Relaxed structures: Pm-3m Cu3Au(100) on Fd-3m Bi2Ru2O7(100)

4 cells of Cu3Au(100) on 1 of Bi2Ru2O7(100), with [001] along [011]; the film is strained by −2.6% and −2.6% in the plane and +3.1% along its normal. The learned potential PET-MAD placed the film on the substrate, for up to three pairs of terminations. DFT then relaxed up to 6 Å on each side of the interface, with the rest of the substrate held and the rest of the film rigid, and the same atoms of each slab alone.

The interface (16 Au, 10 Bi, 48 Cu, 35 O and 10 Ru atoms), relaxed in r2SCAN+rVV10:
119
Lattice="7.2593 0 0 0 7.2593 0 0 0 40.96" pbc="T T F"
Bi 3.627 1.239 6.757
Ru 7.256 5.698 6.978
O 3.633 3.268 7.245
O 0.001 3.842 7.344
O 1.637 1.465 7.787
O 5.625 1.46 7.786
O 1.572 5.961 7.813
O 5.676 5.96 7.803
O 3.63 0.117 8.568
Bi 1.819 3.443 8.705
Bi 5.441 3.436 8.7
Ru 1.823 0.017 9.22
Ru 5.439 0.013 9.217
O 0 7.242 9.962
O 0.003 3.594 10.145
O 2.109 1.552 10.403
O 5.155 1.553 10.403
O 2.139 5.89 10.511
O 5.121 5.892 10.509
O 3.63 3.64 11.065
Bi 0 1.887 11.629
Bi 0.002 5.422 11.581
Ru 3.632 1.873 11.677
Ru 3.632 5.422 11.667
O 3.63 0 12.473
O 0 0 12.947
O 2.15 2.15 12.947
O 5.109 2.15 12.947
O 2.15 5.109 12.947
O 5.109 5.109 12.947
O 0 3.63 13.421
Ru 1.82 3.628 14.203
Ru 5.426 3.634 14.205
Bi 5.376 7.19 14.184
Bi 1.808 7.208 14.276
O 3.63 3.505 14.956
O 1.405 2.159 15.421
O 1.469 5.137 15.443
O 5.865 5.11 15.403
O 5.672 2.117 15.498
O 0.043 0.015 15.925
O 3.641 0.024 15.913
Ru 7.222 1.846 16.66
Ru 7.243 5.461 16.669
Bi 3.729 1.998 16.786
O 7.146 3.66 17.314
Bi 3.582 5.438 17.289
O 5.69 1.69 18.021
O 1.258 1.561 18.064
O 1.402 5.666 18.098
O 5.781 5.69 18.09
O 3.439 7.04 18.813
Ru 1.45 0.053 19.002
O 3.867 3.751 18.975
Cu 5.814 0.078 19.123
Bi 6 3.657 19.157
Cu 3.204 3.202 20.699
Cu 3.844 6.923 20.77
Cu 1.851 5.24 20.968
Cu 0 6.846 21.018
Cu 5.668 1.459 21.095
Cu 0.417 3.145 21.127
Cu 1.889 1.2 21.154
Au 3.829 5.004 22.687
Au 3.781 1.422 22.851
Cu 1.986 3.235 22.932
Cu 5.6 3.204 22.945
Au 0.087 5.035 22.888
Cu 5.541 6.84 22.854
Au 0.14 1.372 23.044
Cu 1.983 6.79 22.957
Cu 2 1.391 24.84
Cu 0.153 3.241 24.845
Cu 3.776 3.24 24.786
Cu 1.983 5.013 24.821
Cu 5.546 5.03 24.789
Cu 0.134 6.802 24.84
Cu 3.773 6.815 24.782
Cu 5.549 1.384 24.856
Au 0.14 1.398 26.754
Au 3.77 1.398 26.754
Cu 1.955 3.213 26.754
Cu 5.584 3.213 26.754
Au 0.14 5.028 26.754
Au 3.77 5.028 26.754
Cu 1.955 6.843 26.754
Cu 5.584 6.843 26.754
Cu 1.955 1.398 28.676
Cu 5.584 1.398 28.676
Cu 0.14 3.213 28.676
Cu 3.77 3.213 28.676
Cu 1.955 5.028 28.676
Cu 5.584 5.028 28.676
Cu 0.14 6.843 28.676
Cu 3.77 6.843 28.676
Au 0.139 1.397 30.575
Au 3.769 1.397 30.575
Cu 1.955 3.212 30.585
Cu 5.584 3.212 30.585
Au 0.139 5.027 30.575
Au 3.769 5.027 30.575
Cu 1.955 6.842 30.585
Cu 5.584 6.842 30.585
Cu 1.951 1.4 32.491
Cu 5.581 1.4 32.491
Cu 0.134 3.212 32.491
Cu 3.764 3.212 32.491
Cu 1.951 5.029 32.491
Cu 5.581 5.029 32.491
Cu 0.134 6.842 32.491
Cu 3.764 6.842 32.491
Cu 1.952 3.211 34.28
Cu 5.582 3.211 34.28
Cu 1.952 6.84 34.28
Cu 5.582 6.84 34.28
Au 0.137 1.396 34.424
Au 3.767 1.396 34.424
Au 0.137 5.026 34.424
Au 3.767 5.026 34.424

The slab of Fd-3m Bi2Ru2O7(100) alone (10 Bi, 35 O and 10 Ru atoms), relaxed in r2SCAN+rVV10:
55
Lattice="7.2593 0 0 0 7.2593 0 0 0 25.6" pbc="T T F"
Bi 3.627 1.239 6.585
Ru 7.256 5.698 6.805
O 3.633 3.268 7.073
O 0.001 3.842 7.172
O 1.637 1.465 7.614
O 5.625 1.46 7.614
O 1.572 5.961 7.641
O 5.676 5.96 7.63
O 3.63 0.117 8.396
Bi 1.819 3.443 8.532
Bi 5.441 3.436 8.528
Ru 1.823 0.017 9.047
Ru 5.439 0.013 9.044
O 0 7.242 9.79
O 0.003 3.594 9.972
O 2.109 1.552 10.23
O 5.155 1.553 10.23
O 2.139 5.89 10.338
O 5.121 5.892 10.337
O 3.63 3.64 10.892
Bi 0.002 5.422 11.409
Bi 0 1.887 11.457
Ru 3.632 1.873 11.504
Ru 3.632 5.422 11.494
O 3.63 0 12.3
O 0 0 12.774
O 2.15 2.15 12.774
O 5.109 2.15 12.774
O 2.15 5.109 12.774
O 5.109 5.109 12.774
O 0 3.63 13.248
Ru 1.86 3.606 14.028
Ru 5.418 3.617 14.059
Bi 1.835 7.231 14.109
Bi 5.365 7.252 14.101
O 3.622 3.641 14.567
O 1.26 2.118 15.032
O 5.756 5.191 15.2
O 1.393 5.127 15.299
O 5.752 2.117 15.466
O 0.014 0.022 15.667
O 3.622 7.039 15.696
Ru 7.161 5.462 16.413
Ru 0.142 1.841 16.52
O 7.202 3.666 17.198
Bi 3.444 5.376 17.152
Bi 4.259 1.402 17.468
O 1.915 1.968 17.566
O 5.496 5.637 17.784
O 0.735 6.07 17.994
Ru 1.147 0.531 18.409
O 6.536 1.475 18.377
O 4.252 3.292 18.552
O 3.032 7.072 18.55
Bi 6.163 3.918 19.02

The strained slab of Pm-3m Cu3Au(100) alone (16 Au and 48 Cu atoms), relaxed in r2SCAN+rVV10:
64
Lattice="7.2593 0 0 0 7.2593 0 0 0 26.88" pbc="T T F"
Cu 1.954 1.284 6.683
Cu 5.584 1.284 6.683
Cu 0.14 3.099 6.683
Cu 3.769 3.099 6.683
Cu 1.954 4.914 6.683
Cu 5.584 4.914 6.683
Cu 0.14 6.729 6.683
Cu 3.769 6.729 6.683
Au 0.14 1.285 8.588
Au 3.769 1.285 8.588
Cu 1.954 3.1 8.559
Cu 5.584 3.1 8.559
Au 0.14 4.915 8.588
Au 3.769 4.915 8.588
Cu 1.954 6.729 8.559
Cu 5.584 6.729 8.559
Cu 1.955 1.286 10.513
Cu 5.585 1.286 10.513
Cu 0.14 3.1 10.513
Cu 3.769 3.1 10.513
Cu 1.955 4.916 10.513
Cu 5.585 4.916 10.513
Cu 0.14 6.73 10.513
Cu 3.769 6.73 10.513
Au 0.141 1.286 12.457
Au 3.771 1.286 12.457
Cu 1.956 3.101 12.457
Cu 5.586 3.101 12.457
Au 0.141 4.916 12.457
Au 3.771 4.916 12.457
Cu 1.956 6.731 12.457
Cu 5.586 6.731 12.457
Cu 1.956 1.286 14.378
Cu 5.586 1.286 14.378
Cu 0.141 3.101 14.378
Cu 3.771 3.101 14.378
Cu 1.956 4.916 14.378
Cu 5.586 4.916 14.378
Cu 0.141 6.731 14.378
Cu 3.771 6.731 14.378
Au 0.141 1.286 16.278
Au 3.77 1.286 16.278
Cu 1.956 3.1 16.288
Cu 5.586 3.1 16.288
Au 0.141 4.915 16.278
Au 3.77 4.915 16.278
Cu 1.956 6.73 16.288
Cu 5.586 6.73 16.288
Cu 1.953 1.288 18.194
Cu 5.582 1.288 18.194
Cu 0.136 3.101 18.194
Cu 3.765 3.101 18.194
Cu 1.953 4.918 18.194
Cu 5.582 4.918 18.194
Cu 0.136 6.73 18.194
Cu 3.765 6.73 18.194
Cu 1.953 3.099 19.982
Cu 5.583 3.099 19.982
Cu 1.953 6.729 19.982
Cu 5.583 6.729 19.982
Au 0.138 1.284 20.127
Au 3.768 1.284 20.127
Au 0.138 4.914 20.127
Au 3.768 4.914 20.127

The interface (16 Au, 10 Bi, 48 Cu, 35 O and 10 Ru atoms), relaxed in r2SCAN+rVV10:
119
Lattice="7.2593 0 0 0 7.2593 0 0 0 40.96" pbc="T T F"
Bi 3.627 1.239 6.614
Ru 7.256 5.698 6.834
O 3.633 3.268 7.102
O 0.001 3.842 7.201
O 1.637 1.465 7.643
O 5.625 1.46 7.643
O 1.572 5.961 7.67
O 5.676 5.96 7.66
O 3.63 0.117 8.425
Bi 1.819 3.443 8.562
Bi 5.441 3.436 8.557
Ru 1.823 0.017 9.077
Ru 5.439 0.013 9.074
O 0 7.242 9.819
O 0.003 3.594 10.002
O 2.109 1.552 10.26
O 5.155 1.553 10.26
O 2.139 5.89 10.368
O 5.121 5.892 10.366
O 3.63 3.64 10.922
Bi 0.002 5.422 11.438
Bi 0 1.887 11.486
Ru 3.632 1.873 11.534
Ru 3.632 5.422 11.524
O 3.63 0 12.329
O 0 0 12.803
O 2.15 2.15 12.803
O 5.109 2.15 12.803
O 2.15 5.109 12.803
O 5.109 5.109 12.803
O 0 3.63 13.278
Ru 1.846 3.623 14.075
Ru 5.402 3.632 14.065
Bi 1.821 7.229 14.138
Bi 5.377 7.255 14.093
O 3.623 3.621 14.673
O 1.397 2.142 15.263
O 5.768 2.138 15.303
O 1.433 5.145 15.272
O 5.808 5.119 15.276
O 7.251 0.001 15.787
O 3.685 7.249 15.783
Ru 7.223 1.817 16.505
Ru 7.224 5.446 16.509
Bi 3.709 1.8 17.105
O 7.253 3.63 17.099
Bi 3.683 5.449 17.123
O 1.365 1.538 17.883
O 5.773 1.635 17.912
O 5.769 5.617 17.908
O 1.366 5.708 17.897
O 3.349 7.251 18.56
O 3.902 3.624 18.842
Ru 1.372 0 18.887
Bi 6.073 3.632 18.947
Cu 3.473 7.252 20.631
Cu 3.555 3.617 20.83
Au 1.695 1.847 21.049
Au 5.348 1.685 21.143
Au 1.7 5.391 21.05
Au 5.343 5.553 21.148
Cu 7.229 7.247 21.122
Cu 7.123 3.62 21.417
Cu 3.514 1.802 22.952
Cu 1.798 3.618 22.993
Cu 5.245 3.617 23.022
Cu 3.513 5.434 22.957
Cu 1.774 7.248 22.983
Cu 7.181 1.768 23.059
Cu 7.181 5.471 23.058
Cu 5.313 7.25 23.059
Au 1.734 1.802 24.95
Cu 3.532 3.618 24.948
Cu 7.164 3.618 24.896
Cu 3.533 7.247 24.903
Cu 7.166 7.248 24.927
Au 5.338 1.805 24.96
Au 1.733 5.433 24.951
Au 5.338 5.431 24.96
Cu 3.536 1.803 26.889
Cu 7.166 1.803 26.889
Cu 1.721 3.618 26.889
Cu 5.351 3.618 26.889
Cu 3.536 5.433 26.889
Cu 7.166 5.433 26.889
Cu 1.721 7.247 26.889
Cu 5.351 7.247 26.889
Au 1.721 1.803 28.811
Au 5.351 1.803 28.811
Cu 3.536 3.618 28.811
Cu 7.166 3.618 28.811
Au 1.721 5.433 28.811
Au 5.351 5.433 28.811
Cu 3.536 7.247 28.811
Cu 7.166 7.247 28.811
Cu 3.535 1.802 30.72
Cu 7.165 1.802 30.72
Cu 1.719 3.617 30.72
Cu 5.349 3.617 30.72
Cu 3.535 5.432 30.72
Cu 7.165 5.432 30.72
Cu 1.719 7.247 30.72
Cu 5.349 7.247 30.72
Au 1.72 1.802 32.634
Au 5.35 1.802 32.634
Cu 3.534 3.617 32.645
Cu 7.164 3.617 32.645
Au 1.72 5.432 32.634
Au 5.35 5.432 32.634
Cu 3.534 7.247 32.645
Cu 7.164 7.247 32.645
Cu 3.534 1.8 34.513
Cu 7.164 1.8 34.513
Cu 1.719 3.615 34.514
Cu 5.349 3.615 34.514
Cu 3.534 5.429 34.513
Cu 7.164 5.429 34.513
Cu 1.719 7.244 34.514
Cu 5.349 7.244 34.514

The strained slab of Pm-3m Cu3Au(100) alone (16 Au and 48 Cu atoms), relaxed in r2SCAN+rVV10:
64
Lattice="7.2593 0 0 0 7.2593 0 0 0 26.88" pbc="T T F"
Au 1.701 1.798 6.691
Au 5.331 1.798 6.691
Au 1.701 5.428 6.691
Au 5.331 5.428 6.691
Cu 3.516 3.613 6.813
Cu 7.146 3.613 6.813
Cu 3.516 7.243 6.813
Cu 7.146 7.243 6.813
Cu 3.516 1.799 8.629
Cu 7.146 1.799 8.629
Cu 1.701 3.613 8.629
Cu 5.331 3.613 8.629
Cu 3.516 5.428 8.629
Cu 7.146 5.428 8.629
Cu 1.701 7.243 8.629
Cu 5.331 7.243 8.629
Cu 3.516 3.614 10.547
Cu 7.146 3.614 10.547
Cu 3.516 7.243 10.547
Cu 7.146 7.243 10.547
Au 1.702 1.799 10.561
Au 5.331 1.799 10.561
Au 1.702 5.428 10.561
Au 5.331 5.428 10.561
Cu 3.517 1.799 12.501
Cu 7.146 1.799 12.501
Cu 1.702 3.614 12.501
Cu 5.331 3.614 12.501
Cu 3.517 5.429 12.501
Cu 7.146 5.429 12.501
Cu 1.702 7.244 12.501
Cu 5.331 7.244 12.501
Au 1.702 1.799 14.423
Au 5.331 1.799 14.423
Cu 3.517 3.614 14.423
Cu 7.146 3.614 14.423
Au 1.702 5.429 14.423
Au 5.331 5.429 14.423
Cu 3.517 7.244 14.423
Cu 7.146 7.244 14.423
Cu 3.515 1.799 16.332
Cu 7.145 1.799 16.332
Cu 1.7 3.613 16.332
Cu 5.329 3.613 16.332
Cu 3.515 5.428 16.332
Cu 7.145 5.428 16.332
Cu 1.7 7.243 16.332
Cu 5.329 7.243 16.332
Au 1.701 1.799 18.246
Au 5.33 1.799 18.246
Au 1.701 5.428 18.246
Au 5.33 5.428 18.246
Cu 3.515 3.613 18.257
Cu 7.144 3.613 18.257
Cu 3.515 7.243 18.257
Cu 7.144 7.243 18.257
Cu 3.515 1.796 20.125
Cu 7.144 1.796 20.125
Cu 1.7 3.611 20.126
Cu 5.329 3.611 20.126
Cu 3.515 5.426 20.125
Cu 7.144 5.426 20.125
Cu 1.7 7.24 20.126
Cu 5.329 7.24 20.126
